Relaxed structures from a DFT study of S on Ru's site at the prismatic ⟨a⟩ edge dislocation in Ru (P63/mmc)

They can include metastable forms and reference structures, such as a clean host or a free molecule. Learned potentials proposed many of the starting structures, and made any amorphous part.

The defect in the dipole's cell (Ru647S), relaxed in PBEsol with the first 424 atoms held:
648
Lattice="36.5623 0 0 1.2785 27.9945 0 0 0 8.4954" pbc="T T T"
Ru 19.19 1.385 0.001
Ru 33.139 1.44 0.001
Ru 16.396 1.511 0.001
Ru 13.59 1.647 0.001
Ru 35.95 1.571 0.001
Ru 2.203 1.706 0.001
Ru 5.069 1.844 0.001
Ru 10.767 1.772 0.001
Ru 7.897 1.909 0.001
Ru 26.142 3.534 0.001
Ru 20.654 3.629 0.001
Ru 23.401 3.554 0.001
Ru 28.887 3.576 0.001
Ru 17.89 3.741 0.001
Ru 31.65 3.666 0.001
Ru 34.426 3.784 0.001
Ru 0.657 3.914 0.001
Ru 15.121 3.865 0.001
Ru 12.313 3.998 0.001
Ru 3.474 4.056 0.001
Ru 9.509 4.143 0.001
Ru 6.395 4.243 0.001
Ru 22.066 5.915 0.001
Ru 24.777 5.869 0.001
Ru 27.488 5.876 0.001
Ru 30.207 5.932 0.001
Ru 19.352 6 0.001
Ru 32.933 6.026 0.001
Ru 16.627 6.112 0.001
Ru 35.669 6.143 0.001
Ru 13.882 6.231 0.001
Ru 1.887 6.271 0.001
Ru 4.671 6.44 0
Ru 8.126 6.424 0.002
Ru 11.076 6.373 0.001
Ru 23.445 8.224 0.001
Ru 26.122 8.202 0.002
Ru 28.802 8.229 0.001
Ru 20.774 8.295 0.001
Ru 31.477 8.304 0.001
Ru 18.115 8.397 0.001
Ru 34.137 8.417 0.001
Ru 15.479 8.521 0.001
Ru 36.764 8.554 0.001
Ru 2.775 8.739 0.001
Ru 12.884 8.674 0.001
Ru 5.314 8.927 0
Ru 10.343 8.872 0.001
Ru 7.816 8.973 0
Ru 22.142 10.601 0.001
Ru 19.509 10.702 0.001
Ru 32.725 10.705 0.001
Ru 16.89 10.828 0.001
Ru 35.343 10.842 0.001
Ru 1.378 11.002 0.001
Ru 14.286 10.968 0.001
Ru 11.699 11.111 0
Ru 3.963 11.15 0
Ru 9.12 11.232 0
Ru 6.54 11.268 0
Ru 18.256 13.143 0.001
Ru 15.657 13.281 0.001
Ru 36.562 13.297 0.001
Ru 2.6 13.446 0.001
Ru 13.059 13.422 0.001
Ru 10.453 13.534 0
Ru 5.211 13.555 0
Ru 7.834 13.588 0
Ru 17.01 15.596 0.001
Ru 1.245 15.732 0.001
Ru 14.404 15.726 0.001
Ru 3.868 15.844 0.001
Ru 11.784 15.834 0.001
Ru 6.508 15.903 0
Ru 9.151 15.898 0
Ru 15.769 18.034 0.001
Ru 2.503 18.141 0.001
Ru 13.133 18.141 0.001
Ru 5.159 18.216 0.001
Ru 7.822 18.243 0
Ru 10.483 18.217 0.001
Ru 14.523 20.439 0.001
Ru 3.776 20.514 0.001
Ru 11.845 20.524 0.001
Ru 6.469 20.566 0.001
Ru 9.158 20.57 0.001
Ru 15.982 22.708 0.001
Ru 2.343 22.786 0.001
Ru 13.249 22.813 0.001
Ru 5.077 22.868 0.001
Ru 7.804 22.904 0.001
Ru 10.526 22.884 0.001
Ru 17.467 24.945 0.001
Ru 37.432 25.022 0.001
Ru 3.651 25.136 0.001
Ru 14.694 25.067 0.001
Ru 6.417 25.216 0.001
Ru 9.171 25.229 0.001
Ru 11.925 25.176 0.001
Ru 18.981 27.157 0.001
Ru 35.924 27.229 0.001
Ru 16.175 27.292 0.001
Ru 2.173 27.36 0.001
Ru 13.38 27.418 0.001
Ru 4.981 27.483 0.001
Ru 10.567 27.534 0.001
Ru 7.786 27.562 0.001
Ru 17.763 0.703 2.125
Ru 14.957 0.839 2.125
Ru 34.579 0.771 2.125
Ru 0.827 0.902 2.125
Ru 3.659 1.037 2.125
Ru 12.157 0.965 2.125
Ru 6.496 1.134 2.125
Ru 9.307 1.102 2.125
Ru 22.014 2.82 2.125
Ru 19.245 2.928 2.125
Ru 30.288 2.863 2.125
Ru 16.472 3.05 2.125
Ru 33.07 2.978 2.125
Ru 35.86 3.106 2.125
Ru 2.108 3.243 2.125
Ru 13.678 3.187 2.125
Ru 10.872 3.315 2.124
Ru 4.968 3.399 2.125
Ru 7.934 3.515 2.124
Ru 23.413 5.112 2.125
Ru 26.134 5.093 2.125
Ru 28.861 5.13 2.125
Ru 20.689 5.183 2.125
Ru 31.595 5.213 2.125
Ru 17.957 5.288 2.125
Ru 34.339 5.323 2.125
Ru 0.541 5.446 2.125
Ru 15.217 5.404 2.125
Ru 12.43 5.527 2.125
Ru 3.346 5.568 2.125
Ru 6.318 5.638 2.125
Ru 9.603 5.611 2.124
Ru 24.779 7.427 2.125
Ru 27.469 7.432 2.125
Ru 22.092 7.472 2.125
Ru 30.161 7.484 2.125
Ru 19.414 7.556 2.125
Ru 32.845 7.577 2.125
Ru 16.748 7.666 2.125
Ru 35.508 7.695 2.125
Ru 1.57 7.84 2.125
Ru 14.112 7.795 2.125
Ru 4.108 8.04 2.125
Ru 6.596 8.019 2.122
Ru 11.534 7.96 2.124
Ru 9.025 8.075 2.125
Ru 23.453 9.779 2.125
Ru 20.803 9.855 2.125
Ru 31.433 9.858 2.125
Ru 18.169 9.961 2.125
Ru 34.069 9.974 2.125
Ru 15.552 10.085 2.125
Ru 36.681 10.11 2.125
Ru 12.957 10.219 2.124
Ru 2.706 10.267 2.124
Ru 5.28 10.43 2.124
Ru 10.38 10.374 2.124
Ru 7.823 10.495 2.124
Ru 19.533 12.269 2.125
Ru 16.926 12.399 2.125
Ru 35.298 12.409 2.125
Ru 14.328 12.541 2.125
Ru 1.331 12.571 2.125
Ru 3.927 12.704 2.124
Ru 11.735 12.678 2.124
Ru 6.529 12.803 2.124
Ru 9.135 12.777 2.124
Ru 15.679 14.852 2.125
Ru 36.534 14.86 2.125
Ru 2.579 14.997 2.124
Ru 13.073 14.981 2.124
Ru 5.198 15.096 2.124
Ru 7.83 15.126 2.124
Ru 10.457 15.081 2.124
Ru 17.046 17.167 2.125
Ru 1.212 17.295 2.125
Ru 14.427 17.294 2.125
Ru 3.847 17.399 2.124
Ru 11.796 17.395 2.124
Ru 6.497 17.454 2.124
Ru 9.149 17.451 2.124
Ru 15.822 19.598 2.125
Ru 2.46 19.695 2.125
Ru 13.163 19.7 2.124
Ru 5.136 19.769 2.124
Ru 7.815 19.795 2.124
Ru 10.493 19.772 2.124
Ru 14.585 21.995 2.125
Ru 3.73 22.066 2.125
Ru 6.45 22.121 2.124
Ru 9.16 22.127 2.124
Ru 11.872 22.081 2.124
Ru 2.289 24.333 2.125
Ru 16.049 24.255 2.125
Ru 5.052 24.422 2.124
Ru 10.537 24.442 2.125
Ru 13.284 24.367 2.125
Ru 7.796 24.463 2.124
Ru 17.544 26.485 2.125
Ru 14.748 26.611 2.125
Ru 37.363 26.559 2.125
Ru 3.606 26.682 2.125
Ru 11.949 26.733 2.125
Ru 6.4 26.777 2.125
Ru 9.174 26.795 2.124
Ru 19.19 1.385 4.249
Ru 33.139 1.44 4.249
Ru 16.396 1.511 4.249
Ru 13.59 1.647 4.249
Ru 35.95 1.571 4.249
Ru 2.203 1.706 4.249
Ru 5.069 1.844 4.248
Ru 10.767 1.772 4.249
Ru 7.897 1.909 4.248
Ru 26.142 3.534 4.249
Ru 20.654 3.629 4.249
Ru 23.401 3.554 4.249
Ru 28.887 3.576 4.249
Ru 17.89 3.741 4.249
Ru 31.65 3.666 4.249
Ru 34.426 3.784 4.249
Ru 0.657 3.914 4.249
Ru 15.121 3.864 4.249
Ru 12.313 3.998 4.249
Ru 3.474 4.056 4.248
Ru 9.509 4.143 4.249
Ru 6.395 4.243 4.249
Ru 22.066 5.915 4.249
Ru 24.777 5.869 4.249
Ru 27.488 5.876 4.249
Ru 30.207 5.932 4.249
Ru 19.352 6 4.249
Ru 32.933 6.026 4.249
Ru 16.627 6.112 4.249
Ru 35.669 6.143 4.249
Ru 13.882 6.231 4.248
Ru 1.887 6.271 4.248
Ru 4.671 6.439 4.248
Ru 8.126 6.424 4.25
Ru 11.076 6.373 4.249
Ru 23.445 8.224 4.249
Ru 26.122 8.202 4.249
Ru 28.802 8.229 4.249
Ru 20.774 8.295 4.249
Ru 31.477 8.304 4.249
Ru 18.115 8.397 4.249
Ru 34.137 8.417 4.249
Ru 15.479 8.521 4.249
Ru 36.764 8.554 4.249
Ru 2.775 8.739 4.248
Ru 12.884 8.674 4.248
Ru 5.314 8.927 4.248
Ru 10.343 8.872 4.249
Ru 7.816 8.973 4.247
Ru 22.142 10.601 4.249
Ru 19.509 10.702 4.249
Ru 32.725 10.705 4.249
Ru 16.89 10.828 4.249
Ru 35.343 10.842 4.249
Ru 1.378 11.002 4.248
Ru 14.286 10.968 4.249
Ru 11.699 11.111 4.248
Ru 3.963 11.15 4.248
Ru 9.12 11.232 4.248
Ru 6.54 11.268 4.248
Ru 18.256 13.143 4.249
Ru 15.657 13.281 4.249
Ru 36.562 13.297 4.249
Ru 2.6 13.446 4.248
Ru 13.059 13.422 4.248
Ru 10.453 13.534 4.248
Ru 5.211 13.555 4.248
Ru 7.834 13.588 4.248
Ru 17.01 15.596 4.249
Ru 1.245 15.732 4.248
Ru 14.404 15.726 4.248
Ru 3.868 15.844 4.248
Ru 11.784 15.834 4.248
Ru 6.508 15.903 4.248
Ru 9.151 15.898 4.248
Ru 15.769 18.034 4.249
Ru 2.503 18.141 4.248
Ru 13.133 18.141 4.248
Ru 5.159 18.216 4.248
Ru 7.822 18.243 4.248
Ru 10.483 18.217 4.248
Ru 14.523 20.439 4.248
Ru 3.776 20.514 4.248
Ru 11.845 20.524 4.248
Ru 6.469 20.566 4.248
Ru 9.158 20.57 4.248
Ru 15.982 22.708 4.249
Ru 2.343 22.786 4.249
Ru 13.249 22.813 4.248
Ru 5.077 22.868 4.248
Ru 7.804 22.904 4.248
Ru 10.526 22.884 4.248
Ru 17.467 24.945 4.249
Ru 37.432 25.022 4.249
Ru 3.651 25.136 4.249
Ru 14.694 25.067 4.249
Ru 6.417 25.216 4.248
Ru 9.171 25.229 4.248
Ru 11.925 25.176 4.248
Ru 18.981 27.157 4.249
Ru 35.924 27.229 4.249
Ru 16.175 27.292 4.249
Ru 2.173 27.36 4.249
Ru 13.38 27.418 4.249
Ru 4.981 27.483 4.249
Ru 10.567 27.534 4.248
Ru 7.786 27.562 4.248
Ru 17.763 0.703 6.373
Ru 14.957 0.839 6.372
Ru 34.579 0.771 6.373
Ru 0.827 0.902 6.372
Ru 3.659 1.037 6.372
Ru 12.157 0.965 6.373
Ru 6.496 1.134 6.372
Ru 9.307 1.102 6.372
Ru 22.014 2.82 6.373
Ru 19.245 2.928 6.373
Ru 30.288 2.863 6.373
Ru 16.472 3.05 6.373
Ru 33.07 2.978 6.373
Ru 35.86 3.106 6.372
Ru 2.108 3.243 6.372
Ru 13.678 3.187 6.373
Ru 10.872 3.315 6.372
Ru 4.968 3.399 6.372
Ru 7.934 3.515 6.372
Ru 23.413 5.112 6.373
Ru 26.134 5.093 6.373
Ru 28.861 5.13 6.373
Ru 20.689 5.183 6.373
Ru 31.595 5.213 6.373
Ru 17.957 5.288 6.373
Ru 34.339 5.323 6.372
Ru 0.541 5.446 6.372
Ru 15.217 5.404 6.373
Ru 12.43 5.527 6.373
Ru 3.346 5.568 6.373
Ru 6.318 5.638 6.373
Ru 9.602 5.611 6.372
Ru 24.779 7.427 6.373
Ru 27.469 7.432 6.373
Ru 22.092 7.472 6.373
Ru 30.161 7.484 6.373
Ru 19.414 7.556 6.373
Ru 32.845 7.577 6.372
Ru 16.748 7.666 6.373
Ru 35.508 7.695 6.373
Ru 1.57 7.84 6.373
Ru 14.112 7.795 6.372
Ru 4.108 8.04 6.372
Ru 6.596 8.019 6.37
Ru 11.534 7.96 6.372
Ru 9.025 8.075 6.372
Ru 23.453 9.779 6.373
Ru 20.803 9.855 6.373
Ru 31.433 9.858 6.373
Ru 18.169 9.961 6.373
Ru 34.069 9.974 6.373
Ru 15.552 10.085 6.372
Ru 36.681 10.11 6.372
Ru 12.957 10.219 6.372
Ru 2.706 10.267 6.372
Ru 5.28 10.43 6.371
Ru 10.38 10.374 6.372
Ru 7.823 10.495 6.371
Ru 19.533 12.269 6.373
Ru 16.926 12.399 6.372
Ru 35.298 12.409 6.372
Ru 14.328 12.541 6.372
Ru 1.331 12.571 6.372
Ru 3.927 12.704 6.372
Ru 11.735 12.678 6.372
Ru 6.529 12.803 6.371
Ru 9.135 12.777 6.371
Ru 15.679 14.852 6.372
Ru 36.534 14.86 6.372
Ru 2.579 14.997 6.372
Ru 13.073 14.981 6.372
Ru 5.198 15.096 6.371
Ru 7.83 15.126 6.372
Ru 10.457 15.081 6.371
Ru 17.046 17.167 6.372
Ru 1.212 17.295 6.372
Ru 14.427 17.294 6.372
Ru 3.847 17.399 6.372
Ru 11.796 17.395 6.372
Ru 6.497 17.454 6.372
Ru 9.149 17.451 6.372
Ru 15.822 19.598 6.372
Ru 2.46 19.695 6.372
Ru 13.163 19.7 6.372
Ru 5.136 19.769 6.372
Ru 7.815 19.795 6.372
Ru 10.493 19.772 6.372
Ru 14.585 21.995 6.372
Ru 3.73 22.066 6.372
Ru 6.45 22.121 6.372
Ru 9.16 22.127 6.372
Ru 11.872 22.081 6.372
Ru 2.289 24.333 6.372
Ru 16.049 24.255 6.372
Ru 5.052 24.422 6.372
Ru 10.537 24.442 6.372
Ru 13.284 24.367 6.372
Ru 7.796 24.463 6.372
Ru 17.544 26.485 6.372
Ru 14.748 26.611 6.372
Ru 37.363 26.559 6.372
Ru 3.606 26.682 6.372
Ru 11.949 26.733 6.372
Ru 6.4 26.777 6.372
Ru 9.174 26.795 6.372
Ru 24.765 1.202 0.004
Ru 27.538 1.219 0.004
Ru 21.988 1.264 0.003
Ru 30.332 1.316 0.003
Ru 24.787 10.542 0
Ru 27.44 10.538 0
Ru 30.09 10.596 0
Ru 20.864 13.019 0
Ru 31.359 12.995 0
Ru 33.964 13.143 0
Ru 32.6 15.437 -0.001
Ru 19.616 15.465 -0.001
Ru 35.197 15.596 0.001
Ru 28.648 17.509 0
Ru 18.396 17.913 0.001
Ru 33.802 17.888 -0.001
Ru 36.422 18.027 0.001
Ru 25.144 19.893 0.024
Ru 29.633 19.986 0.032
Ru 19.858 20.207 0.001
Ru 32.29 20.172 0.002
Ru 17.201 20.328 0.001
Ru 34.964 20.306 0.002
Ru 1.085 20.421 0.002
Ru 27.611 22.334 0.025
Ru 24.269 22.351 0.018
Ru 30.61 22.413 0.017
Ru 21.51 22.469 0.002
Ru 18.717 22.589 0.002
Ru 33.386 22.55 0.005
Ru 36.159 22.674 0.003
Ru 25.998 24.478 0.012
Ru 28.961 24.59 0.01
Ru 23.065 24.692 0.005
Ru 20.257 24.81 0.002
Ru 31.828 24.759 0.006
Ru 34.638 24.891 0.003
Ru 24.63 26.893 0.004
Ru 27.436 26.854 0.008
Ru 21.777 27.032 0.004
Ru 30.273 26.956 0.005
Ru 33.112 27.096 0.004
Ru 26.151 0.432 2.128
Ru 23.371 0.464 2.128
Ru 28.956 0.513 2.128
Ru 20.558 0.58 2.126
Ru 31.765 0.639 2.126
Ru 24.769 2.767 2.126
Ru 27.522 2.781 2.126
Ru 26.114 9.751 2.124
Ru 28.78 9.778 2.124
Ru 24.783 12.093 2.122
Ru 27.43 12.085 2.122
Ru 30.072 12.148 2.122
Ru 22.151 12.163 2.123
Ru 32.693 12.266 2.124
Ru 26.103 14.391 2.121
Ru 28.73 14.424 2.125
Ru 23.486 14.459 2.119
Ru 31.336 14.548 2.122
Ru 20.881 14.581 2.123
Ru 18.283 14.718 2.124
Ru 33.935 14.707 2.124
Ru 27.402 16.686 2.115
Ru 24.817 16.753 2.115
Ru 29.98 16.834 2.121
Ru 22.251 16.897 2.116
Ru 19.659 17.035 2.123
Ru 32.552 17.003 2.121
Ru 35.151 17.16 2.124
Ru 23.64 19.144 2.109
Ru 21.089 19.336 2.113
Ru 31.128 19.269 2.114
Ru 18.475 19.476 2.122
Ru 33.709 19.451 2.118
Ru 36.349 19.584 2.123
Ru 22.839 21.626 2.135
Ru 32.052 21.725 2.132
Ru 20.054 21.768 2.123
Ru 17.31 21.881 2.124
Ru 34.826 21.857 2.126
Ru 1.003 21.971 2.124
Ru 24.417 23.861 2.126
Ru 30.462 23.943 2.129
Ru 21.626 24.005 2.128
Ru 18.815 24.131 2.125
Ru 33.277 24.087 2.13
Ru 36.074 24.214 2.126
Ru 26.034 26.081 2.133
Ru 28.866 26.146 2.132
Ru 23.168 26.227 2.128
Ru 20.346 26.35 2.126
Ru 31.733 26.292 2.128
Ru 34.552 26.428 2.126
Ru 26.179 18.991 2.166
Ru 28.582 19.044 2.157
Ru 25.769 21.566 2.16
Ru 29.258 21.557 2.164
Ru 27.529 23.753 2.151
Ru 21.988 1.264 4.25
Ru 24.786 10.541 4.247
Ru 27.44 10.537 4.247
Ru 30.091 10.595 4.248
Ru 23.476 12.909 4.246
Ru 26.104 12.857 4.246
Ru 28.742 12.886 4.247
Ru 20.863 13.018 4.248
Ru 31.36 12.995 4.248
Ru 33.964 13.142 4.248
Ru 24.799 15.207 4.242
Ru 27.41 15.169 4.244
Ru 22.204 15.325 4.246
Ru 30.014 15.284 4.245
Ru 32.605 15.431 4.247
Ru 19.612 15.46 4.247
Ru 35.199 15.593 4.249
Ru 26.118 17.456 4.216
Ru 28.66 17.533 4.229
Ru 23.567 17.63 4.242
Ru 31.225 17.736 4.247
Ru 20.991 17.782 4.247
Ru 18.391 17.913 4.248
Ru 33.81 17.892 4.25
Ru 36.426 18.027 4.248
Ru 24.915 19.923 4.218
Ru 22.419 20.041 4.247
Ru 27.352 19.994 4.222
Ru 29.828 19.96 4.241
Ru 19.838 20.202 4.247
Ru 32.357 20.159 4.248
Ru 17.197 20.327 4.248
Ru 34.981 20.304 4.25
Ru 1.086 20.42 4.249
Ru 24.307 22.375 4.248
Ru 18.718 22.59 4.249
Ru 36.162 22.675 4.25
Ru 21.778 27.032 4.25
Ru 24.766 1.201 4.252
Ru 27.538 1.219 4.251
Ru 30.333 1.315 4.25
Ru 27.595 22.36 4.279
Ru 30.609 22.428 4.252
Ru 21.496 22.472 4.251
Ru 33.394 22.553 4.253
Ru 25.984 24.482 4.264
Ru 28.974 24.593 4.255
Ru 23.064 24.69 4.253
Ru 20.256 24.811 4.25
Ru 31.827 24.759 4.254
Ru 34.642 24.893 4.251
Ru 24.629 26.896 4.253
Ru 27.439 26.858 4.254
Ru 30.274 26.958 4.253
Ru 33.114 27.097 4.25
Ru 26.118 18.961 6.253
Ru 28.618 19.035 6.313
Ru 26.152 0.432 6.377
Ru 23.37 0.465 6.376
Ru 28.956 0.515 6.376
Ru 20.558 0.579 6.374
Ru 31.765 0.638 6.374
Ru 24.769 2.768 6.374
Ru 27.522 2.781 6.374
Ru 26.114 9.751 6.372
Ru 28.78 9.777 6.372
Ru 24.783 12.092 6.37
Ru 27.43 12.084 6.37
Ru 30.072 12.147 6.371
Ru 22.15 12.161 6.372
Ru 32.694 12.264 6.372
Ru 26.1 14.392 6.365
Ru 28.732 14.424 6.364
Ru 23.484 14.456 6.369
Ru 31.337 14.547 6.371
Ru 20.881 14.581 6.371
Ru 18.283 14.718 6.373
Ru 33.934 14.707 6.372
Ru 24.818 16.744 6.366
Ru 27.401 16.7 6.355
Ru 29.978 16.83 6.369
Ru 22.25 16.898 6.372
Ru 19.659 17.035 6.372
Ru 32.552 17.002 6.374
Ru 35.151 17.161 6.373
Ru 23.64 19.155 6.377
Ru 21.082 19.332 6.38
Ru 31.122 19.283 6.385
Ru 33.714 19.448 6.38
Ru 18.475 19.477 6.375
Ru 36.349 19.585 6.376
Ru 22.845 21.632 6.368
Ru 25.712 21.571 6.398
Ru 29.325 21.561 6.36
Ru 32.053 21.73 6.38
Ru 20.051 21.767 6.375
Ru 17.31 21.881 6.372
Ru 34.829 21.857 6.375
Ru 1.004 21.971 6.373
Ru 27.535 23.779 6.381
Ru 24.411 23.86 6.38
Ru 30.463 23.943 6.385
Ru 21.625 24.006 6.374
Ru 18.814 24.13 6.374
Ru 33.279 24.088 6.376
Ru 36.074 24.214 6.374
Ru 26.033 26.084 6.38
Ru 28.869 26.147 6.38
Ru 23.165 26.231 6.376
Ru 31.736 26.296 6.376
Ru 20.346 26.35 6.374
Ru 34.552 26.428 6.374
S 27.306 20.297 7.76
Ru 23.478 12.91 8.494
Ru 26.104 12.857 8.492
Ru 28.743 12.887 8.493
Ru 24.812 15.226 8.49
Ru 27.411 15.159 8.487
Ru 22.21 15.329 8.493
Ru 30.004 15.298 8.492
Ru 26.139 17.46 8.49
Ru 23.589 17.639 8.489
Ru 31.204 17.74 8.493
Ru 21.001 17.778 8.494
Ru 22.512 20.074 8.493
